Relaxed structures: amorphous Sn50In35Al15 oxide

A learned potential made each cell by melting and quenching, and DFT then relaxed it at 0 K.

A cell of the glass, with its volume free (Al5In13O63Sn18), relaxed in r2SCAN+rVV10:
99
Lattice="10.6761 0 0 0 10.6761 0 0 0 10.6761" pbc="T T T"
In 8.502 6.084 0.032
O 0.371 9.873 0.009
O 5.545 10.252 0.113
O 4.342 2.482 0.221
O 2.818 5.242 0.445
O 1.381 2.336 0.574
In 6.046 8.242 0.638
In 2.135 9 0.598
O 9.415 3.479 0.684
In 0.838 4.35 0.687
In 5.206 4.423 0.699
O 4.004 7.543 0.709
Sn 6.123 1.376 0.89
Sn 9.341 10.23 0.927
O 10.247 6.014 1.127
Sn 2.989 1.461 1.434
O 6.908 5.944 1.367
O 7.85 0.871 1.753
O 6.613 3.269 1.811
O 9.565 8.598 2.234
O 4.828 0.884 2.33
Sn 9.074 2.459 2.342
Sn 3.15 6.324 2.268
O 2.303 10.405 2.319
O 1.701 7.821 2.375
O 10.116 0.66 2.537
O 4.68 5.121 2.557
O 6.651 8.427 2.685
O 1.442 5.152 2.769
Sn 10.652 6.848 2.848
O 3.025 2.691 3.069
Sn 6.874 4.916 3.135
O 3.979 7.93 3.402
Al 8.268 8.337 3.362
O 0.185 2.821 3.473
O 8.707 6.589 3.696
O 8.359 3.617 3.815
Al 5.615 7.843 3.962
Sn 2.689 9.362 3.987
In 4.805 1.883 4.127
Sn 0.141 0.968 4.395
Sn 1.831 3.724 4.353
O 5.951 3.664 4.527
O 6.088 6.234 4.478
O 3.026 5.52 4.811
O 0.46 6.985 4.776
O 8.377 9.269 4.789
O 3.608 0.263 4.922
O 0.915 9.841 4.857
O 6.584 1.219 5.256
O 5.565 8.985 5.288
O 9.314 1.361 5.623
O 1.416 1.957 5.601
O 3.643 3.087 5.662
Sn 4.749 4.888 5.668
Sn 7.605 2.939 5.836
In 9.368 6.416 5.812
O 2.713 7.998 5.825
O 0.827 4.702 5.901
Al 1.789 6.326 6.014
Sn 7.166 10.143 6.048
O 8.298 4.742 6.35
Sn 3.038 1.281 6.652
O 5.115 6.457 6.89
Sn 4.483 8.357 6.885
In 1.112 9.141 6.905
O 5.903 3.896 7.094
O 7.982 7.352 7.065
O 0.471 7.172 7.241
Al 9.565 1.05 7.41
O 3.044 10.004 7.416
O 8.662 10.107 7.484
O 8.02 2.042 7.618
O 0.482 0.215 7.69
O 4.826 1.196 7.672
O 2.63 5.65 7.653
O 6.155 9.439 7.742
In 1.178 3.908 7.793
In 6.875 5.681 7.887
O 2.568 2.435 8.31
O 10.371 2.516 8.367
In 4.842 2.957 8.718
Sn 7.992 8.597 8.694
O 4.183 8.138 8.842
Al 0.359 6.791 9
In 4.461 10.349 9.079
O 8.087 4.683 9.267
O 4.938 5.015 9.412
O 0.445 5.071 9.361
O 9.517 7.466 9.437
Sn 8.59 2.779 9.493
Sn 3.383 6.392 9.462
In 0.891 1.028 9.638
O 6.805 7.155 9.589
O 1.73 7.557 9.756
O 6.645 2.338 9.884
O 9.337 0.978 10.07
O 2.834 0.162 10.373
O 7.922 9.209 10.648

A cell of the glass, with its volume free (Al6In12O63Sn18), relaxed in r2SCAN+rVV10:
99
Lattice="10.8845 0 0 0 10.8845 0 0 0 10.8845" pbc="T T T"
O 7.102 1.063 0.124
O 10.18 5.141 0.102
In 2.621 9.899 0.24
O 1.071 8.374 0.616
O 9.879 0.606 0.736
O 7.027 6.65 0.74
Al 8.488 1.822 1.044
O 4.282 5.257 0.965
O 1.879 0.734 1.191
In 5.031 7.258 1.234
O 10.844 2.963 1.31
O 1.585 5.929 1.545
O 6.227 9.172 1.623
Al 9.746 4.493 1.74
O 3.479 8.621 1.828
O 8.223 3.457 1.916
O 9.479 9.149 1.861
In 7.955 7.81 2.242
O 9.352 6.134 2.308
Sn 3.065 4.966 2.618
O 8.45 1.109 2.741
In 1.587 7.807 2.695
O 2.42 3.169 2.772
Al 0.728 2.931 2.913
Sn 10.085 10.763 2.888
O 1.101 9.804 3.267
O 10.573 4.236 3.435
O 5.382 7.174 3.424
In 4.925 9.247 3.394
O 0.436 1.377 3.662
Sn 7.729 2.743 3.758
O 4.564 4.435 3.915
O 4.01 0.091 4.013
O 2.867 6.451 3.965
O 5.928 2.026 4.19
O 8.121 7.332 4.193
O 6.827 9.706 4.153
Sn 2.104 0.381 4.329
Sn 9.595 5.938 4.309
O 0.201 7.381 4.265
O 8.207 4.407 4.793
O 9.768 10.293 4.797
Sn 4.717 6.131 5.135
Sn 4.398 2.859 5.252
O 2.518 2.101 5.425
In 5.975 0.207 5.49
O 8.436 2.09 5.504
Sn 0.001 8.85 5.608
Sn 7.217 8.32 5.706
O 1.769 9.983 5.885
O 5.189 9.051 6
Al 9.349 3.599 6.099
O 6.448 6.439 6.134
O 10.106 5.281 6.173
O 9.16 8.012 6.335
O 4.966 4.362 6.428
O 10.717 2.423 6.533
In 9.369 0.65 6.587
O 7.618 10.232 6.573
O 4.943 1.512 6.682
O 2.222 4.39 6.69
O 3.721 6.898 6.823
O 0.905 7.73 7.184
Sn 1.592 2.684 7.401
O 10.529 10.015 7.393
Sn 2.024 6.133 7.52
In 6.664 4.635 7.593
O 8.561 3.569 7.729
In 9.816 6.82 7.784
O 6.945 8.236 7.985
In 4.695 8.515 7.96
Sn 1.525 10.095 7.974
O 2.437 1.012 8.07
Al 7.501 10.006 8.336
O 8.412 0.675 8.55
O 0.338 5.438 8.658
O 5.847 10.568 8.746
In 4.501 1.434 8.789
O 6.132 2.86 8.943
O 8.264 5.802 8.856
O 2.937 9.138 8.93
O 5.6 5.753 9.104
O 0.428 2.751 9.221
O 3.266 3.181 9.252
Sn 9.731 4.138 9.309
Al 7.528 1.911 9.42
O 2.6 6.181 9.541
Sn 7.074 7.209 9.728
O 10.22 7.685 9.688
O 0.747 10.601 9.823
Sn 4.086 4.803 9.906
O 5.265 8.242 10.145
O 7.899 9.272 10.058
O 8.736 2.789 10.362
Sn 0.756 6.532 10.63
O 4.271 0.277 10.709
In 10.007 9.477 10.714
Sn 0.637 1.569 10.847
Sn 6.031 10.218 10.821

A cell of the glass, with its volume free (Al5In13O63Sn18), relaxed in r2SCAN+rVV10:
99
Lattice="10.6375 0 0 0 10.6375 0 0 0 10.6375" pbc="T T T"
Sn 8.925 2.86 0.138
O 5.133 7.036 0.07
O 2.2 8.752 0.149
Sn 6.049 0.522 0.352
O 7.03 2.241 0.521
O 7.765 4.666 0.456
O 4.637 4.006 0.603
O 7.788 7.877 0.588
O 2.054 3.313 0.699
O 10.552 6.028 0.774
O 2.569 6.123 0.751
O 4.872 9.491 0.777
O 10.427 8.928 0.884
O 4.357 1.409 1.337
O 1.722 0.558 1.481
Sn 1.096 7.467 1.527
In 6.31 3.528 1.989
Sn 3.111 4.537 1.989
O 7.08 10.438 2.026
O 9.795 2.793 2.057
In 5.981 8.147 2.087
Sn 3.483 10.295 2.124
In 8.9 9.413 2.166
O 2.437 8.452 2.726
Sn 0.809 1.647 2.931
O 4.652 4.014 3.231
O 4.83 6.82 3.169
O 10.479 7.657 3.227
O 7.787 7.969 3.188
O 7.203 2.135 3.309
O 2.051 3.256 3.333
O 7.51 4.805 3.34
O 2.278 5.817 3.366
O 5.011 9.811 3.403
O 10.285 10.574 3.354
Al 6.467 0.497 3.666
O 2.687 0.559 3.884
Sn 8.793 3.271 3.905
Al 3.321 7.166 4.107
O 9.99 4.97 4.188
Sn 8.897 6.694 4.192
In 1.076 8.951 4.397
In 5.756 5.413 4.544
O 10.56 2.348 4.582
In 3.76 2.608 4.599
O 5.144 1.174 4.732
O 7.566 10.354 4.799
Sn 1.233 4.915 4.96
O 3.186 8.75 5.019
Al 4.073 10.349 5.02
In 9.472 0.63 5.427
O 7.266 6.504 5.394
O 1.513 6.911 5.443
O 4.067 6.227 5.611
O 8.422 2.54 5.806
O 0.593 10.211 5.847
O 2.618 3.778 5.907
O 5.297 3.79 5.901
O 9.613 7.4 6.034
O 5.211 9.581 6.227
Al 6.996 9.91 6.459
O 3.329 0.526 6.779
In 4.06 7.949 6.833
O 0.453 5.016 6.878
O 8.665 10.213 7.035
In 6.788 2.824 7.171
Sn 8.09 6.65 7.242
O 6.333 0.769 7.326
Sn 3.937 4.534 7.288
O 8.092 4.657 7.269
Sn 0.646 7.123 7.337
O 6.995 8.326 7.439
Sn 1.486 0.08 7.539
In 9.804 3.477 7.504
O 10.603 1.527 7.552
O 2.076 8.633 7.604
Al 4.763 0.102 7.834
O 4.342 6.287 8.278
O 5.39 3.706 8.497
O 9.661 6.956 8.629
Sn 9.012 0.427 8.736
O 4.519 9.031 8.71
O 8.296 2.324 8.781
O 2.763 3.69 8.781
O 0.038 9.798 8.788
O 1.776 6.493 8.921
O 7.245 6.368 9.113
O 2.114 0.834 9.42
O 4.811 1.075 9.392
In 6.482 8.355 9.498
O 10.053 4.093 9.625
Sn 3.375 7.513 9.767
O 7.37 10.252 9.756
In 5.803 5.137 9.899
In 1.305 4.794 9.979
Sn 3.434 2.317 10.165
Sn 8.843 6.323 10.434
Sn 0.835 10.333 10.539
O 9.812 0.985 10.585

A cell of the glass, with its volume free (Al6In12O63Sn18), relaxed in r2SCAN+rVV10:
99
Lattice="10.707 0 0 0 10.707 0 0 0 10.707" pbc="T T T"
O 8.574 9.597 0.011
O 3.172 1.968 0.146
O 8.772 1.598 0.315
O 1.641 3.987 0.264
O 5.832 9.808 0.28
O 3.414 9.786 0.367
O 0.497 10.07 0.41
O 6.007 7.35 0.619
In 9.957 8.079 0.702
O 6.023 1.708 0.828
O 3.202 7.281 0.902
Al 4.58 8.436 1.08
O 7.739 3.955 1.212
O 3.947 4.198 1.285
O 0.108 6.166 1.349
In 7.341 0.077 1.449
In 7.259 6.052 1.608
O 0.532 1.839 1.768
Sn 9.354 2.746 1.826
Sn 2.263 2.894 1.868
In 5.648 3.327 2.214
In 3.464 5.949 2.39
In 0.819 10.461 2.401
O 8.168 1.463 2.83
O 3.912 2.109 2.76
O 10.176 8.62 2.772
O 4.781 8.547 2.926
O 5.476 5.526 2.977
O 7.56 9.392 3.02
O 2.019 4.513 3.185
O 8.608 5.994 3.204
In 0.005 6.562 3.418
O 2.609 10.17 3.369
O 10.038 3.486 3.525
O 2.014 7.138 3.547
O 5.72 0.504 3.736
O 10.203 0.136 3.957
Al 6.044 9.322 4.044
O 6.77 3.52 4.052
Al 9.012 9.482 4.086
O 1.764 2.011 4.214
Sn 3.693 0.907 4.306
Sn 3.215 8.431 4.377
Sn 7.219 1.619 4.611
Sn 8.637 4.533 4.661
Sn 10.547 1.771 5.032
Sn 2.099 3.915 5.105
In 5.423 5.366 5.114
O 4.073 3.581 5.151
O 6.66 8.113 5.177
O 10.363 5.472 5.283
O 4.578 9.722 5.266
O 7.979 10.588 5.392
O 4.02 6.914 5.521
O 9.568 8.425 5.46
O 8.777 2.618 5.58
O 7.382 5.541 5.84
O 2.185 9.319 5.944
O 3.388 1.122 6.323
O 6.241 1.616 6.371
O 0.75 2.996 6.383
O 0.293 0.484 6.557
O 1.895 5.208 6.551
Sn 7.818 7.456 6.576
Sn 0.299 9.127 6.709
Al 0.221 5.835 7.036
In 4.664 2.757 7.096
O 5.086 4.848 7.25
O 1.033 7.381 7.222
Sn 3.781 9.931 7.167
Sn 7.181 0.058 7.292
In 3.178 6.552 7.44
O 9.255 6.48 7.527
Sn 1.482 1.709 7.833
O 8.1 9.057 7.866
O 5.537 9.968 8.116
O 2.909 3.067 8.219
O 6.544 6.927 8.224
O 3.317 8.405 8.442
Al 6.241 5.225 8.518
O 0.199 9.724 8.628
O 2.722 0.217 8.68
O 8.159 1.073 8.662
O 7.836 4.426 8.809
O 0.062 5.204 8.905
O 5.363 1.852 8.963
Al 9.066 5.661 9.081
O 0.235 1.856 9.301
O 2.988 5.653 9.333
Sn 9.773 0.337 9.729
In 7.009 8.361 9.708
Sn 1.948 9.284 9.774
In 7.161 2.714 9.9
O 5.537 4.355 9.886
Sn 3.586 3.821 9.98
O 0.81 7.698 10.031
Sn 4.576 0.639 10.366
Sn 1.296 5.848 10.429
O 8.542 6.729 10.438

A cell of the glass, with its volume free (Al5In13O63Sn18), relaxed in r2SCAN+rVV10:
99
Lattice="10.818 0 0 0 10.818 0 0 0 10.818" pbc="T T T"
O 2.344 4.574 0.192
O 7.891 0.072 0.694
Sn 7.742 8.794 0.691
O 3.664 9.922 0.706
O 3.089 1.86 0.839
Sn 8.267 5.597 0.834
In 4.937 7.033 0.82
O 0.853 7.102 0.819
In 1.674 8.953 1.221
O 9.985 4.602 1.307
Al 9.919 2.838 1.367
Sn 6.829 1.575 1.508
In 3.897 3.851 1.487
O 0.614 10.669 1.504
O 0.791 2.677 1.635
O 5.981 8.665 1.647
O 8.655 7.341 1.812
O 5.774 3.114 2.259
O 4.849 5.646 2.329
O 3.421 7.918 2.309
Sn 1.788 1.142 2.436
O 8.649 2.211 2.405
In 0.209 6.02 2.514
Sn 4.537 9.694 2.604
O 5.524 0.6 2.678
O 7.902 4.831 2.756
O 2.087 5.219 3.158
O 3.081 2.7 3.283
O 2.731 10.412 3.333
O 0.215 7.908 3.419
O 7.758 9.634 3.578
Sn 3.649 6.408 3.772
In 6.498 5.555 3.967
Sn 9.578 9.023 4.042
O 0.784 1.699 4.091
In 5.027 2.187 4.083
Sn 8.667 3.419 4.131
O 10.487 4.328 4.114
Sn 1.583 3.59 4.41
O 5.643 7.335 4.366
O 7.024 2.333 4.734
O 4.675 4.81 4.717
O 4.791 9.746 4.668
O 2.591 7.466 5.021
Sn 6.609 8.932 5.162
O 10.521 10.234 5.235
In 2.76 9.556 5.305
O 7.837 4.828 5.474
O 8.535 8.074 5.536
Al 0.209 1.054 5.689
O 9.429 2.087 5.675
O 4.111 2.311 5.917
O 2.071 4.778 5.975
O 6.888 10.723 6.233
O 1.057 2.55 6.395
O 1.79 0.207 6.457
O 10.687 6.239 6.47
Sn 7.703 1.72 6.6
In 4.443 4.282 6.693
Sn 1.89 6.706 6.801
Al 9.362 7.342 6.915
In 0.032 4.206 7.026
O 5.921 8.496 7.139
Al 7.553 4.851 7.234
O 2.232 8.656 7.181
In 2.828 1.778 7.423
O 6.507 3.13 7.366
O 3.676 6.06 7.497
O 8.001 6.585 7.708
O 8.916 3.91 7.873
O 10.311 8.348 7.999
O 10.408 0.464 8.097
O 6.002 5.277 8.085
Sn 0.956 9.882 8.099
Sn 6.263 10.278 8.12
O 4.484 0.262 8.403
O 7.671 0.879 8.51
O 3.685 3.447 8.561
Sn 6.222 7.179 8.714
O 1.46 6.357 8.808
O 0.389 3.848 9.026
O 2.132 1.017 9.288
Sn 3.238 5.451 9.425
In 5.978 3.446 9.453
Al 9.49 3.995 9.584
O 6.677 9.039 9.612
O 4.336 7.248 9.699
Sn 10.794 7.429 9.842
In 9.3 0.309 9.857
O 9.498 5.868 9.942
O 1.282 9.065 9.883
Sn 3.892 0.622 10.301
In 1.42 2.755 10.396
O 9.42 9.014 10.436
O 9.81 2.299 10.503
O 7.813 3.941 10.483
O 5.681 1.643 10.573
O 4.887 4.785 10.611
O 6.911 6.808 10.703

A cell of the glass, with its volume free (Al5In13O63Sn18), relaxed in r2SCAN+rVV10:
99
Lattice="10.8084 0 0 0 10.8084 0 0 0 10.8084" pbc="T T T"
O 6.093 6.944 0.085
O 8.3 1.955 0.257
In 3.283 2.722 0.322
O 8.235 9.273 0.316
O 10.253 4.275 0.391
Al 7.746 6.393 0.447
Sn 7.252 0.127 0.629
Sn 6.458 3.383 0.607
Sn 4.161 6.288 0.746
O 2.82 8.505 0.674
Al 0.715 5.491 0.804
Sn 10.308 2.294 0.879
O 4.689 4.356 0.862
O 5.279 10.333 1
O 10.607 0.266 1.338
O 0.095 7.11 1.278
O 2.399 5.624 1.373
In 0.887 9.076 1.378
O 1.39 2.865 1.457
O 6.288 1.667 1.75
O 8.167 6.649 2.124
O 3.625 1.576 2.175
Al 5.014 0.612 2.492
O 7.018 3.933 2.604
O 4.908 6.672 2.573
O 7.987 0.213 2.778
O 9.558 2.36 2.865
O 0.313 5.156 2.881
Sn 9.982 6.935 3.063
O 10.385 8.912 3.091
Sn 2.11 2.279 3.239
Sn 9.971 0.072 3.253
Sn 7.521 2.145 3.484
In 2.322 5.755 3.487
In 6.81 5.824 3.535
O 2.439 7.99 3.498
O 1.172 0.527 3.606
O 3.263 3.906 3.612
O 4.939 10.095 3.647
Sn 4.466 8.154 3.884
O 5.699 1.558 4.229
In 10.058 3.898 4.293
O 9.016 5.816 4.497
O 6.391 7.707 4.47
O 0.967 2.95 4.865
O 0.559 6.799 5.01
In 4.541 3.224 5.072
O 8.215 3.213 5.132
O 3.615 6.483 5.1
O 9.648 0.417 5.188
O 3.269 1.44 5.221
O 5.85 4.981 5.285
Sn 4.771 0.095 5.622
O 3.801 9.121 5.645
In 1.254 0.972 5.694
Sn 2.144 7.95 5.679
O 8.932 8.363 5.681
O 1.054 9.573 5.869
Sn 7.039 8.05 6.328
Sn 9.896 6.57 6.388
Al 4.6 5.74 6.465
O 6.437 10.016 6.523
Sn 10.035 9.844 6.602
O 5.913 2.665 6.688
O 3.523 4.293 6.727
Sn 7.213 4.179 6.757
O 8.002 6.059 6.895
O 5.237 7.34 6.976
O 0.298 0.725 7.441
O 10.622 4.964 7.4
O 2.2 6.859 7.372
O 4.594 0.633 7.624
O 10.378 8.009 7.814
O 5.686 5.104 8.03
In 1.874 4.839 8.051
In 4.554 2.831 8.248
O 8.41 3.409 8.194
O 9 10.308 8.233
Al 5.952 10.422 8.235
O 7.361 8.174 8.358
O 2.545 9.564 8.803
In 8.746 1.5 8.879
Sn 5.639 7.101 8.933
O 2.699 3.276 9.15
In 1.682 7.734 9.228
O 5.206 9.159 9.23
In 1.125 0.264 9.279
In 9.531 4.851 9.316
O 6.953 0.463 9.392
Sn 9.122 8.654 9.447
O 3.759 6.661 9.629
O 10.634 1.843 9.759
O 0.973 5.825 9.801
O 8.963 6.761 10.042
O 5.245 2.369 10.148
O 0.216 9.19 10.113
Sn 3.805 9.9 10.423
O 2.695 0.73 10.582
O 7.609 4.742 10.625
